Relaxed surfaces of TiV2C3 (C2/m)

Miller indices refer to the conventional cell with roughly a = 5.2 Å, b = 8.9 Å, c = 5.2 Å, beta = 109.4°. A slab's termination, or an adsorbate's site, needn't be the most stable one. Unless it was free, the lattice is the bulk crystal's, which may come from another functional.

A (131) slab with H added as an adsorbate (24 C, 1 H, 8 Ti and 16 V atoms), relaxed in r2SCAN with the first 24 atoms held:
49
Lattice="6.6454 0 0 -2.6634 7.9684 0 0 0 21.0623" pbc="T T F"
C 6.595 0.018 6.065
C 4.013 1.342 6.097
C 1.315 2.696 6.107
C 5.315 3.95 6.095
C 2.614 5.302 6.131
C 0.037 6.617 6.091
Ti 1.991 0.677 6.167
Ti 4.637 5.967 6.171
V 5.964 2 6.292
V 3.301 3.326 6.298
V 0.672 4.643 6.292
V 1.987 7.296 6.276
C 1.965 0.663 8.221
C -0.649 1.981 8.209
C 3.284 3.331 8.217
C 0.681 4.658 8.18
C 4.634 5.998 8.222
C 1.98 7.283 8.175
Ti 3.961 1.318 8.273
V 1.328 2.586 8.277
Ti 5.301 4.005 8.28
V 2.692 5.337 8.283
V -0.089 6.69 8.284
V -2.633 7.965 8.274
C 0.009 0.007 10.333
V 1.943 0.666 10.279
V -0.601 1.944 10.269
C 1.324 2.64 10.343
V 3.272 3.301 10.272
Ti 0.652 4.633 10.29
C 2.675 5.308 10.342
V -2.015 6.056 10.28
C -0.04 6.656 10.35
Ti 1.999 7.319 10.282
C 3.98 1.352 10.378
C 5.271 3.973 10.375
V 5.241 3.958 12.247
V 2.712 5.333 12.246
V 3.978 1.331 12.276
V -0.025 6.689 12.255
Ti 6.622 0.001 12.385
Ti 1.337 2.637 12.374
C 3.353 3.332 12.434
C 2.025 0.648 12.504
C 5.914 2.015 12.472
C 4.631 5.948 12.463
C 1.944 7.309 12.463
C 0.648 4.689 12.589
H 0.69 4.521 13.692

A (131) slab with N added as an adsorbate (24 C, 1 N, 8 Ti and 16 V atoms), relaxed in r2SCAN with the first 24 atoms held:
49
Lattice="6.6454 0 0 -2.6634 7.9684 0 0 0 21.0623" pbc="T T F"
C 6.595 0.018 6.065
C 4.013 1.342 6.097
C 1.315 2.696 6.107
C 5.315 3.95 6.095
C 2.614 5.302 6.131
C 0.037 6.617 6.091
Ti 1.991 0.677 6.167
Ti 4.637 5.967 6.171
V 5.964 2 6.292
V 3.301 3.326 6.298
V 0.672 4.643 6.292
V 1.987 7.296 6.276
C 1.965 0.663 8.221
C -0.649 1.981 8.209
C 3.284 3.331 8.217
C 0.681 4.658 8.18
C 4.634 5.998 8.222
C 1.98 7.283 8.175
Ti 3.961 1.318 8.273
V 1.328 2.586 8.277
Ti 5.301 4.005 8.28
V 2.692 5.337 8.283
V -0.089 6.69 8.284
V -2.633 7.965 8.274
C 0.004 0.01 10.346
V 1.953 0.661 10.287
V -0.611 1.947 10.267
C 1.321 2.638 10.329
V 3.275 3.3 10.265
Ti 0.673 4.641 10.279
C 2.676 5.298 10.348
V 4.611 6.045 10.304
C -0.039 6.659 10.341
Ti 2 7.313 10.275
C 3.974 1.349 10.384
C 5.29 3.972 10.367
V 3.934 1.422 12.282
V -1.319 3.985 12.257
V 2.686 5.21 12.315
V -0.104 6.623 12.25
Ti 0.015 0.042 12.427
Ti 1.298 2.678 12.387
C 3.338 3.339 12.443
C -1.935 5.913 12.405
C 2.01 0.662 12.494
C 5.918 2.029 12.485
C 0.646 4.685 12.478
C 1.875 7.321 12.786
N 2.699 6.833 13.623

A (131) slab with N added as an adsorbate (24 C, 1 N, 8 Ti and 16 V atoms), relaxed in r2SCAN with the first 24 atoms held:
49
Lattice="6.6454 0 0 -2.6634 7.9684 0 0 0 21.0623" pbc="T T F"
C 6.595 0.018 6.065
C 4.013 1.342 6.097
C 1.315 2.696 6.107
C 5.315 3.95 6.095
C 2.614 5.302 6.131
C 0.037 6.617 6.091
Ti 1.991 0.677 6.167
Ti 4.637 5.967 6.171
V 5.964 2 6.292
V 3.301 3.326 6.298
V 0.672 4.643 6.292
V 1.987 7.296 6.276
C 1.965 0.663 8.221
C -0.649 1.981 8.209
C 3.284 3.331 8.217
C 0.681 4.658 8.18
C 4.634 5.998 8.222
C 1.98 7.283 8.175
Ti 3.961 1.318 8.273
V 1.328 2.586 8.277
Ti 5.301 4.005 8.28
V 2.692 5.337 8.283
V -0.089 6.69 8.284
V -2.633 7.965 8.274
C 0.009 0.004 10.349
V 1.959 0.675 10.292
V -0.633 1.938 10.314
C 1.322 2.635 10.328
V 3.28 3.301 10.265
Ti 0.662 4.639 10.271
C 2.671 5.312 10.346
V -2.021 6.046 10.278
C -0.041 6.653 10.346
Ti 1.989 7.328 10.274
C 3.967 1.357 10.386
C 5.277 3.982 10.363
V 5.302 3.991 12.249
V 3.915 1.433 12.337
V 2.68 5.237 12.263
V -0.087 6.567 12.264
Ti 0.054 0 12.429
C -0.688 2.087 12.406
Ti 1.305 2.675 12.376
C 3.344 3.334 12.448
C 2.029 0.646 12.522
C 0.639 4.679 12.451
C 4.649 5.936 12.466
C 1.9 7.232 12.801
N 4.945 0.15 13.626

A (131) slab with N added as an adsorbate (24 C, 1 N, 8 Ti and 16 V atoms), relaxed in r2SCAN with the first 24 atoms held:
49
Lattice="6.6454 0 0 -2.6634 7.9684 0 0 0 21.0623" pbc="T T F"
C 6.595 0.018 6.065
C 4.013 1.342 6.097
C 1.315 2.696 6.107
C 5.315 3.95 6.095
C 2.614 5.302 6.131
C 0.037 6.617 6.091
Ti 1.991 0.677 6.167
Ti 4.637 5.967 6.171
V 5.964 2 6.292
V 3.301 3.326 6.298
V 0.672 4.643 6.292
V 1.987 7.296 6.276
C 1.965 0.663 8.221
C -0.649 1.981 8.209
C 3.284 3.331 8.217
C 0.681 4.658 8.18
C 4.634 5.998 8.222
C 1.98 7.283 8.175
Ti 3.961 1.318 8.273
V 1.328 2.586 8.277
Ti 5.301 4.005 8.28
V 2.692 5.337 8.283
V -0.089 6.69 8.284
V -2.633 7.965 8.274
V 1.943 0.676 10.215
V -0.589 1.932 10.315
V 3.245 3.284 10.272
Ti 0.655 4.63 10.278
C 2.676 5.306 10.337
V -2.009 6.076 10.289
Ti 1.983 7.326 10.296
C 0.021 0.008 10.359
C 3.957 1.348 10.384
C 1.32 2.631 10.36
C 5.267 3.984 10.369
C -0.04 6.665 10.365
V 5.246 3.997 12.248
V 4.007 1.364 12.289
V 2.684 5.304 12.256
V 0.031 6.569 12.292
C 5.842 2.058 12.414
C 3.33 3.349 12.436
Ti 1.296 2.741 12.464
C 0.637 4.697 12.48
C 4.638 5.946 12.462
C 1.957 7.285 12.468
Ti 3.923 7.928 12.46
C 2.121 0.64 13.014
N 1.199 1.049 13.771

A (131) slab (24 C, 8 Ti and 16 V atoms), relaxed in r2SCAN with the first 24 atoms held:
48
Lattice="6.6454 0 0 -2.6634 7.9684 0 0 0 21.0623" pbc="T T F"
C 6.595 0.018 6.065
C 4.013 1.342 6.097
C 1.315 2.696 6.107
C 5.315 3.95 6.095
C 2.614 5.302 6.131
C 0.037 6.617 6.091
Ti 1.991 0.677 6.167
Ti 4.637 5.967 6.171
V 5.964 2 6.292
V 3.301 3.326 6.298
V 0.672 4.643 6.292
V 1.987 7.296 6.276
C 1.965 0.663 8.221
C -0.649 1.981 8.209
C 3.284 3.331 8.217
C 0.681 4.658 8.18
C 4.634 5.998 8.222
C 1.98 7.283 8.175
Ti 3.961 1.318 8.273
V 1.328 2.586 8.277
Ti 5.301 4.005 8.28
V 2.692 5.337 8.283
V -0.089 6.69 8.284
V -2.633 7.965 8.274
C 0.012 0.005 10.341
V 1.946 0.671 10.287
V -0.601 1.947 10.28
C 1.324 2.638 10.341
V 3.267 3.3 10.28
Ti 0.658 4.632 10.281
C 2.673 5.306 10.346
V -2.015 6.048 10.286
Ti 1.997 7.318 10.29
C 3.978 1.354 10.387
C 5.276 3.979 10.383
C -0.039 6.656 10.354
V 3.972 1.34 12.288
V 5.287 3.992 12.271
V 2.655 5.31 12.266
V -0.006 6.637 12.271
Ti 1.322 2.669 12.392
C 3.346 3.334 12.431
Ti 3.969 7.96 12.394
C 2.026 0.651 12.498
C 5.921 2.02 12.473
C 0.645 4.686 12.468
C 4.644 5.94 12.455
C 1.945 7.295 12.465

A (131) slab (24 C, 8 Ti and 16 V atoms), relaxed in HSE06+D4 with the first 24 atoms held:
48
Lattice="6.6454 0 0 -2.6634 7.9684 0 0 0 21.0623" pbc="T T F"
C 6.595 0.018 6.065
C 4.013 1.342 6.097
C 1.315 2.696 6.107
C 5.315 3.95 6.095
C 2.614 5.302 6.131
C 0.037 6.617 6.091
Ti 1.991 0.677 6.167
Ti 4.637 5.967 6.171
V 5.964 2 6.292
V 3.301 3.326 6.298
V 0.672 4.643 6.292
V 1.987 7.296 6.276
C 1.965 0.663 8.221
C -0.649 1.981 8.209
C 3.284 3.331 8.217
C 0.681 4.658 8.18
C 4.634 5.998 8.222
C 1.98 7.283 8.175
Ti 3.961 1.318 8.273
V 1.328 2.586 8.277
Ti 5.301 4.005 8.28
V 2.692 5.337 8.283
V -0.089 6.69 8.284
V -2.633 7.965 8.274
V 1.921 0.668 10.246
V -0.563 1.918 10.241
V 3.243 3.295 10.233
Ti 0.652 4.633 10.247
V -2.025 6.093 10.247
C 0 0 10.302
C 1.325 2.647 10.3
C 5.271 3.981 10.347
C 2.671 5.311 10.301
C -0.041 6.658 10.312
Ti 1.999 7.325 10.255
C 3.974 1.36 10.352
V 3.962 1.348 12.216
V 5.279 3.994 12.194
V 2.657 5.309 12.188
V -0.011 6.645 12.2
Ti 1.318 2.672 12.327
Ti 3.958 7.964 12.333
C 2.022 0.655 12.434
C 5.911 2.027 12.394
C 3.34 3.336 12.352
C 0.638 4.692 12.391
C 4.635 5.939 12.378
C 1.936 7.302 12.389

A (131) slab with H added as an adsorbate (24 C, 1 H, 8 Ti and 16 V atoms), relaxed in HSE06+D4 with the first 24 atoms held:
49
Lattice="6.6454 0 0 -2.6634 7.9684 0 0 0 21.0623" pbc="T T F"
C 6.595 0.018 6.065
C 4.013 1.342 6.097
C 1.315 2.696 6.107
C 5.315 3.95 6.095
C 2.614 5.302 6.131
C 0.037 6.617 6.091
Ti 1.991 0.677 6.167
Ti 4.637 5.967 6.171
V 5.964 2 6.292
V 3.301 3.326 6.298
V 0.672 4.643 6.292
V 1.987 7.296 6.276
C 1.965 0.663 8.221
C -0.649 1.981 8.209
C 3.284 3.331 8.217
C 0.681 4.658 8.18
C 4.634 5.998 8.222
C 1.98 7.283 8.175
Ti 3.961 1.318 8.273
V 1.328 2.586 8.277
Ti 5.301 4.005 8.28
V 2.692 5.337 8.283
V -0.089 6.69 8.284
V -2.633 7.965 8.274
V 1.919 0.662 10.244
V -0.568 1.916 10.232
V 3.251 3.292 10.226
V -2.023 6.102 10.242
Ti 2.003 7.328 10.246
C -0.001 0.005 10.295
C 3.979 1.358 10.342
C 1.324 2.647 10.298
C 5.264 3.971 10.341
Ti 0.645 4.634 10.265
C 2.678 5.312 10.295
C -0.041 6.66 10.306
V 3.974 1.336 12.204
V 5.23 3.951 12.169
V 2.723 5.328 12.164
V -0.027 6.704 12.181
Ti 6.614 0.002 12.326
Ti 1.336 2.633 12.307
C 2.024 0.65 12.437
C 5.908 2.019 12.403
C 3.351 3.332 12.356
C 4.624 5.945 12.39
C 1.935 7.317 12.388
C 0.649 4.697 12.501
H 0.644 4.528 13.602

A (131) slab with N added as an adsorbate (24 C, 1 N, 8 Ti and 16 V atoms), relaxed in HSE06+D4 with the first 24 atoms held:
49
Lattice="6.6454 0 0 -2.6634 7.9684 0 0 0 21.0623" pbc="T T F"
C 6.595 0.018 6.065
C 4.013 1.342 6.097
C 1.315 2.696 6.107
C 5.315 3.95 6.095
C 2.614 5.302 6.131
C 0.037 6.617 6.091
Ti 1.991 0.677 6.167
Ti 4.637 5.967 6.171
V 5.964 2 6.292
V 3.301 3.326 6.298
V 0.672 4.643 6.292
V 1.987 7.296 6.276
C 1.965 0.663 8.221
C -0.649 1.981 8.209
C 3.284 3.331 8.217
C 0.681 4.658 8.18
C 4.634 5.998 8.222
C 1.98 7.283 8.175
Ti 3.961 1.318 8.273
V 1.328 2.586 8.277
Ti 5.301 4.005 8.28
V 2.692 5.337 8.283
V -0.089 6.69 8.284
V -2.633 7.965 8.274
V 1.922 0.675 10.185
V 3.219 3.277 10.223
Ti 0.653 4.628 10.242
V -2.013 6.109 10.246
C 0.013 0.004 10.317
C 3.957 1.354 10.343
V -0.555 1.911 10.272
C 1.319 2.639 10.317
C 5.263 3.983 10.332
C 2.677 5.309 10.291
C -0.038 6.66 10.319
Ti 1.982 7.33 10.257
V 3.989 1.374 12.211
V 5.233 3.989 12.171
V 2.693 5.304 12.179
V 0.032 6.561 12.214
C 5.831 2.063 12.334
Ti 1.296 2.749 12.392
C 3.329 3.356 12.356
C 0.631 4.705 12.401
C 4.63 5.944 12.386
C 1.946 7.281 12.39
Ti 3.912 7.926 12.392
C 2.124 0.674 12.938
N 1.174 1.058 13.668
